Relaxed point defects in Na2Nb2Si3O12 (C2/c)

Each is one defect in a periodic cell, named by the atoms that it adds and removes. Nearby atoms may have rearranged, and its site needn't be the most stable one. Unless it was free, the lattice is the bulk crystal's, which may come from another functional.

P in place of one Si atom (Na12Nb12O72PSi17, charge +1), loosely relaxed in r2SCAN:
114
Lattice="-2.6403 4.4356 -7.3795 5.0867 -8.8712 -7.3401 -7.727 -13.3068 -0.0394" pbc="T T T"
P -4.312 -14.283 -12.984
O -4.191 -12.752 -12.962
O -2.526 -10.552 -13.049
Na 1.163 -7.899 -12.89
O -0.125 -5.765 -12.942
Si 1.187 -4.821 -12.887
O -2.944 -14.926 -12.76
Si -1.081 -9.858 -12.801
O -1.205 -8.243 -12.82
O 2.491 -5.775 -12.833
O -5.305 -14.629 -11.861
Nb -1.389 -6.623 -11.579
O 1.203 -3.853 -11.579
O -0.496 -10.386 -11.388
O -0.434 -1.498 -11.416
Na -3.98 -11.054 -11.046
O 0.298 -7.359 -10.719
O -1.393 -13.885 -10.535
Nb 1.191 -11.125 -10.537
O -1.371 -5.009 -10.529
Nb 1.171 -2.281 -10.498
O -2.544 -16.42 -10.32
O -2.532 -7.553 -10.32
O -5.044 -16.096 -9.388
O -6.699 -13.942 -9.356
O -5.048 -7.206 -9.388
Si -6.847 -12.324 -9.339
O -2.686 -11.969 -9.272
O 0.988 -9.512 -9.281
Si 0.855 -7.903 -9.302
O -2.667 -3.086 -9.271
Si -1.378 -12.913 -9.236
O -0.067 -11.975 -9.165
Na -1.374 -9.849 -9.223
Si -1.381 -4.064 -9.216
O -0.058 -3.102 -9.175
Na -1.375 -0.949 -9.22
O -3.698 -18.385 -9.12
Si -3.602 -16.769 -9.126
O -5.414 -11.634 -9.077
O -3.727 -9.503 -9.149
Si -3.608 -7.889 -9.137
O 2.309 -7.224 -9.042
O -7.932 -12.03 -8.154
O -0.202 -16.433 -8.104
O -0.203 -7.55 -8.115
O -1.361 -13.882 -7.918
Nb -3.93 -11.109 -7.891
O -9.07 -9.459 -7.946
Nb 3.756 -6.702 -7.884
O -1.35 -4.999 -7.897
Nb -3.934 -2.243 -7.901
O -3.017 -16.241 -7.708
O -3.024 -7.355 -7.723
O -3.032 1.51 -7.72
Na -6.51 -15.499 -7.378
Na 1.215 -11.09 -7.365
Na -6.474 -6.659 -7.417
O -2.214 -19.201 -6.954
O -2.248 -10.374 -7.046
O -2.259 -1.508 -7.042
Nb -1.351 -15.454 -6.885
Nb -9.076 -11.071 -6.904
Nb -1.355 -6.618 -6.854
O -3.937 -3.867 -6.87
O -3.906 -12.726 -6.849
O 3.825 -8.276 -6.805
O -5.076 -10.159 -6.642
O 2.647 -5.735 -6.625
O -5.097 -1.323 -6.649
O -7.592 -10.544 -5.715
O 0.135 -6.097 -5.662
O -5.218 -14.64 -5.598
Si -1.662 -9.844 -5.631
O -1.548 -8.229 -5.611
Na -3.908 -7.914 -5.56
O -5.243 -5.77 -5.594
Si -3.926 -4.813 -5.555
Si -1.671 -0.979 -5.627
O -1.556 0.635 -5.607
Na -3.926 -16.764 -5.544
O -2.608 -14.671 -5.501
Si -3.911 -13.69 -5.544
Si -6.163 -9.846 -5.463
O -6.308 -8.224 -5.473
O -2.626 -5.78 -5.498
O -0.221 -10.523 -5.384
Si 1.571 -5.403 -5.435
O 1.451 -3.791 -5.442
O -0.228 -1.657 -5.382
O -2.74 -10.183 -4.45
O -2.748 -1.32 -4.447
Nb -6.481 -15.482 -4.225
O -3.884 -12.743 -4.228
Nb -6.441 -6.639 -4.211
O -3.918 -3.863 -4.242
O -5.566 -10.364 -4.048
Na -9.008 -11.105 -3.752
Na -1.317 -6.649 -3.69
O -4.798 -16.226 -3.37
O -4.818 -7.361 -3.354
O -6.486 -13.863 -3.189
Nb -3.885 -11.124 -3.198
O 0.101 -3.121 -2.936
O -2.42 -2.777 -2.006
Si -6.439 -12.928 -1.866
O -7.735 -11.945 -1.879
Na -6.43 -9.862 -1.852
O -4.089 -9.509 -1.935
Si -4.203 -7.901 -1.939
O -5.134 -11.972 -1.822
O -1.094 -5.071 -1.77
Si -0.98 -3.456 -1.755
O -2.773 -7.201 -1.724

P in place of one Si atom (Na12Nb12O72PSi17, charge -1), loosely relaxed in r2SCAN:
114
Lattice="-2.6403 4.4356 -7.3795 5.0867 -8.8712 -7.3401 -7.727 -13.3068 -0.0394" pbc="T T T"
O -4.172 -12.72 -13.085
O -2.519 -10.56 -12.986
Na 1.179 -7.908 -12.89
O -0.107 -5.801 -12.896
O 2.487 -5.768 -12.859
Si 1.177 -4.81 -12.943
Si -1.078 -9.86 -12.795
O -1.203 -8.245 -12.843
O -2.978 -14.794 -12.351
O -5.431 -14.397 -11.788
P -3.985 -13.668 -11.822
O 1.225 -3.791 -11.669
Nb -1.38 -6.636 -11.565
O -0.467 -10.36 -11.377
O -0.489 -1.509 -11.373
Na -3.978 -10.841 -11.008
Na 3.574 -6.651 -10.989
O 0.227 -7.437 -10.696
Nb 1.206 -2.236 -10.554
Nb 1.215 -11.085 -10.516
O -1.337 -5.023 -10.507
O -1.266 -13.922 -10.388
O -2.604 -7.527 -10.354
O -2.362 -16.525 -10.24
O -4.937 -16.002 -9.537
Si -6.83 -12.343 -9.352
O -5.095 -7.265 -9.382
O -6.732 -13.959 -9.272
O 1.043 -9.505 -9.259
Si 0.909 -7.88 -9.279
O -3.784 -18.355 -9.175
Si -3.56 -16.768 -9.159
O -2.617 -11.942 -9.194
Si -1.311 -4.067 -9.199
O -2.61 -3.097 -9.244
O 0.013 -3.125 -9.163
Na -1.362 -0.967 -9.226
Si -1.312 -12.904 -9.128
O -0.012 -11.938 -9.117
O -5.403 -11.634 -9.074
Na -1.325 -9.808 -9.147
O -3.685 -9.501 -9.145
Si -3.63 -7.884 -9.139
O 2.281 -7.124 -9.097
O -7.931 -11.962 -8.206
O -0.142 -16.324 -8.124
O -0.227 -7.616 -8.11
O -9.149 -9.438 -7.988
Nb -3.777 -20 -7.884
Nb -3.914 -11.118 -7.886
O -1.294 -5.013 -7.881
Nb -3.908 -2.266 -7.888
O -1.323 -13.812 -7.786
O -3.018 -7.326 -7.751
O -3.03 -16.188 -7.734
O -3.019 1.475 -7.735
Na -6.488 -15.512 -7.413
O -2.138 -19.521 -7.344
Na 1.273 -11.019 -7.35
Na -7.564 -6.566 -7.192
O -2.263 -10.378 -6.99
O -2.247 -1.495 -7.035
Nb -1.344 -15.494 -6.851
Nb -9.073 -11.042 -6.929
O 3.721 -8.398 -6.915
Nb -1.334 -6.643 -6.857
O -3.961 -12.706 -6.817
O -3.881 -3.867 -6.84
O -5.056 -10.054 -6.693
O -5.104 -1.355 -6.649
O 2.761 -5.749 -6.55
O -7.573 -10.5 -5.793
Na -3.871 -17.021 -5.687
Na -3.974 -7.872 -5.702
O 0.182 -6.18 -5.699
O -5.219 -14.68 -5.63
Si -1.673 -9.849 -5.578
O -1.605 -8.23 -5.581
Si -1.647 -0.964 -5.622
O -1.51 0.648 -5.638
O -2.609 -14.648 -5.483
Si -3.927 -13.707 -5.53
Si -6.154 -9.789 -5.516
O -6.37 -8.171 -5.483
O -2.593 -5.774 -5.486
O -5.223 -5.732 -5.549
Si 1.61 -5.465 -5.452
Si -3.889 -4.805 -5.521
O 1.426 -3.851 -5.489
O -0.2 -10.48 -5.387
O -0.231 -1.689 -5.367
O -2.747 -1.263 -4.451
O -2.704 -10.227 -4.376
Nb -6.439 -15.576 -4.268
O -3.932 -12.766 -4.212
Nb -6.369 -6.619 -4.163
O -3.872 -3.837 -4.222
O -5.533 -10.338 -4.13
Na -1.342 -6.716 -3.68
O -4.748 -16.305 -3.421
O -4.693 -7.4 -3.391
O -6.431 -13.993 -3.214
Nb -3.919 -11.149 -3.151
O 0.153 -3.226 -2.95
O -7.907 -12.115 -2.14
Na -6.559 -9.849 -2.127
Si -6.56 -12.97 -1.964
O -2.361 -2.766 -2.048
O -5.27 -11.982 -1.908
O -4.191 -9.545 -1.895
Si -4.181 -7.93 -1.941
O -1.123 -5.102 -1.766
Si -0.949 -3.489 -1.775
O -2.706 -7.319 -1.706

P in place of one Si atom (Na12Nb12O72PSi17, charge -3), loosely relaxed in r2SCAN:
114
Lattice="-2.6403 4.4356 -7.3795 5.0867 -8.8712 -7.3401 -7.727 -13.3068 -0.0394" pbc="T T T"
O -2.379 -10.55 -13.153
P -4.358 -15.639 -12.965
O -0.121 -5.784 -12.961
Na 1.177 -7.894 -12.898
Si 1.189 -4.831 -12.886
O -2.916 -14.973 -12.8
O -4.2 -12.449 -12.843
Si -1.027 -9.785 -12.842
O -1.235 -8.18 -12.845
O 2.485 -5.803 -12.834
O -5.299 -14.862 -11.878
Nb -1.394 -6.591 -11.586
O 1.132 -3.931 -11.538
O -0.447 -10.283 -11.408
O -0.449 -1.484 -11.413
Na -3.999 -11.056 -11.039
O -7.399 -11.848 -10.777
O 0.253 -7.394 -10.723
O -1.384 -13.822 -10.529
Nb 1.174 -11.107 -10.523
O -1.356 -4.982 -10.517
Nb 1.176 -2.302 -10.501
O -2.609 -16.343 -10.309
O -2.592 -7.504 -10.34
O -6.608 -13.944 -9.363
O -5.103 -7.249 -9.37
O -5.109 -16.219 -9.331
Si -6.828 -12.338 -9.342
O 1.003 -9.5 -9.254
Si 0.844 -7.89 -9.302
O -2.737 -3.114 -9.304
O -2.685 -11.963 -9.244
O -0.085 -11.941 -9.159
Na -1.378 -9.858 -9.241
O -3.708 -9.496 -9.182
Si -3.639 -7.882 -9.154
Si -1.41 -4.036 -9.206
Na -1.324 -0.931 -9.198
O -3.608 -18.406 -9.14
Si -3.611 -16.777 -9.098
Si -1.378 -12.943 -9.144
O -5.448 -11.565 -9.056
O 2.275 -7.175 -9.112
O -0.13 -3.05 -9.114
O -7.952 -12.096 -8.189
O -0.295 -16.575 -8.134
O -0.223 -7.553 -8.118
O -9.068 -9.472 -7.973
O -1.362 -13.892 -7.881
Nb -3.915 -11.089 -7.894
Nb 3.77 -6.727 -7.914
O -1.403 -4.977 -7.889
Nb -3.928 -2.199 -7.909
O -3.089 -16.268 -7.666
O -3.071 -7.346 -7.732
O -3.029 1.491 -7.741
Na -6.413 -15.581 -7.4
Na 1.204 -11.095 -7.366
Na -6.449 -6.629 -7.409
O -2.227 -10.334 -7.055
O -2.211 -1.512 -7.058
O -2.24 -19.445 -6.967
O -3.966 -12.687 -6.851
Nb -9.074 -11.081 -6.915
Nb -1.395 -6.606 -6.858
O -3.959 -3.812 -6.853
O 3.769 -8.325 -6.827
Nb -1.363 -15.636 -6.725
O -5.028 -10.089 -6.612
O 2.628 -5.761 -6.636
O -4.958 -1.142 -6.634
O -7.552 -10.547 -5.759
O -5.176 -14.644 -5.629
Si -1.68 -9.811 -5.625
O -1.618 -8.193 -5.577
O 0.119 -6.105 -5.649
O -5.257 -5.734 -5.63
Si -3.953 -4.779 -5.552
Si -1.639 -0.991 -5.629
O -1.54 0.627 -5.606
Na -3.745 -17.227 -5.502
Si -3.89 -13.658 -5.549
Si -6.152 -9.801 -5.463
O -6.314 -8.195 -5.472
Na -3.955 -7.858 -5.539
O -2.642 -5.725 -5.485
O 1.461 -3.812 -5.474
O -2.534 -14.484 -5.444
O -0.214 -10.434 -5.4
Si 1.562 -5.427 -5.449
O -0.184 -1.644 -5.407
O -2.736 -10.203 -4.454
O -2.696 -1.341 -4.441
Nb -6.405 -15.498 -4.274
O -3.992 -12.694 -4.24
Nb -6.498 -6.553 -4.207
O -3.956 -3.85 -4.229
O -5.608 -10.319 -4.023
Na -8.955 -11.07 -3.771
Na -1.352 -6.599 -3.698
O -4.809 -7.329 -3.37
O -6.388 -13.883 -3.211
Nb -3.931 -11.094 -3.195
O 0.116 -3.094 -2.969
O -7.809 -12.063 -1.974
O -4.003 -9.469 -1.977
O -2.41 -2.791 -2.006
Si -6.453 -12.941 -1.896
Si -4.253 -7.863 -1.939
O -5.195 -11.922 -1.788
O -1.041 -5.066 -1.828
Si -0.955 -3.445 -1.795
Na -6.367 -9.805 -1.634
O -2.859 -7.103 -1.633

P in place of one Si atom (Na12Nb12O72PSi17, atomic moments summing to 0.9 μB), loosely relaxed in r2SCAN:
114
Lattice="-2.6403 4.4356 -7.3795 5.0867 -8.8712 -7.3401 -7.727 -13.3068 -0.0394" pbc="T T T"
P -4.318 -14.275 -12.992
O -4.201 -12.742 -12.97
O -2.529 -10.55 -13.045
Na 1.163 -7.901 -12.889
O -0.122 -5.776 -12.944
Si 1.188 -4.822 -12.885
O -2.953 -14.916 -12.783
Si -1.086 -9.858 -12.809
O -1.208 -8.241 -12.825
O 2.492 -5.781 -12.837
O -5.317 -14.615 -11.88
Nb -1.387 -6.62 -11.579
O 1.201 -3.876 -11.571
O -0.491 -10.379 -11.394
Na -3.97 -11.049 -11.059
O 0.29 -7.366 -10.718
O -1.385 -13.855 -10.555
Nb 1.187 -11.127 -10.54
O -1.378 -5.01 -10.533
Nb 1.176 -2.282 -10.503
O -2.539 -16.451 -10.314
O -2.534 -7.553 -10.319
O -5.044 -16.109 -9.363
O -6.695 -13.936 -9.351
O -5.052 -7.214 -9.391
Si -6.848 -12.325 -9.342
O -2.682 -11.962 -9.272
O 0.99 -9.513 -9.284
Si 0.858 -7.902 -9.3
O -2.68 -3.095 -9.278
Si -1.374 -12.913 -9.245
O -0.067 -11.964 -9.164
Na -1.371 -9.841 -9.224
O -3.727 -9.507 -9.156
Si -1.383 -4.06 -9.219
O -0.071 -3.107 -9.15
Na -1.364 -0.962 -9.231
O -3.698 -18.396 -9.122
Si -3.601 -16.777 -9.133
O -5.421 -11.624 -9.074
Si -3.612 -7.892 -9.137
O 2.306 -7.222 -9.053
O -7.942 -12.029 -8.164
O -0.185 -16.445 -8.1
O -0.21 -7.561 -8.117
O -9.072 -9.462 -7.951
O -1.358 -13.874 -7.925
Nb -3.927 -11.114 -7.896
Nb 3.758 -6.695 -7.876
O -1.371 -5.011 -7.908
Nb -3.931 -2.244 -7.906
O -3.014 -16.251 -7.708
O -3.035 -7.364 -7.72
O -3.035 1.506 -7.72
Na -6.498 -15.519 -7.398
Na 1.217 -11.086 -7.367
Na -6.478 -6.654 -7.408
O -2.254 -1.497 -7.05
O -2.217 -19.191 -6.968
O -2.246 -10.37 -7.048
Nb -1.355 -15.464 -6.901
O -3.901 -12.73 -6.854
Nb -9.077 -11.07 -6.904
Nb -1.36 -6.617 -6.856
O -3.911 -3.851 -6.863
O 3.825 -8.289 -6.808
O -5.099 -1.317 -6.655
O -5.067 -10.171 -6.639
O 2.637 -5.719 -6.625
O -7.584 -10.558 -5.726
O 0.13 -6.091 -5.677
Na -3.929 -16.77 -5.552
O -5.222 -14.638 -5.607
Si -1.666 -9.841 -5.629
O -1.557 -8.227 -5.605
Na -3.924 -7.893 -5.557
O -5.23 -5.76 -5.634
Si -3.921 -4.814 -5.558
Si -1.67 -0.977 -5.631
O -1.556 0.637 -5.604
O -2.61 -14.67 -5.493
Si -3.908 -13.693 -5.547
Si -6.161 -9.845 -5.469
O -6.311 -8.233 -5.498
O -2.612 -5.769 -5.495
O -0.223 -10.519 -5.386
Si 1.567 -5.401 -5.432
O 1.441 -3.786 -5.442
O -0.228 -1.652 -5.385
O -2.74 -10.189 -4.45
O -2.748 -1.319 -4.453
Nb -6.477 -15.485 -4.233
O -3.896 -12.742 -4.234
Nb -6.447 -6.634 -4.22
O -3.912 -3.861 -4.242
O -5.571 -10.37 -4.051
O 2.169 -5.927 -4.027
Na -9.014 -11.096 -3.738
Na -1.32 -6.65 -3.694
O -4.794 -16.219 -3.374
O -4.785 -7.372 -3.365
O -6.474 -13.866 -3.193
Nb -3.893 -11.122 -3.197
O 0.102 -3.114 -2.938
O -2.419 -2.777 -2.009
Si -6.442 -12.928 -1.871
O -7.737 -11.953 -1.896
Na -6.434 -9.854 -1.854
O -4.083 -9.518 -1.937
Si -4.201 -7.905 -1.948
O -5.134 -11.976 -1.819
O -1.091 -5.07 -1.78
Si -0.977 -3.456 -1.759
O -2.765 -7.213 -1.716
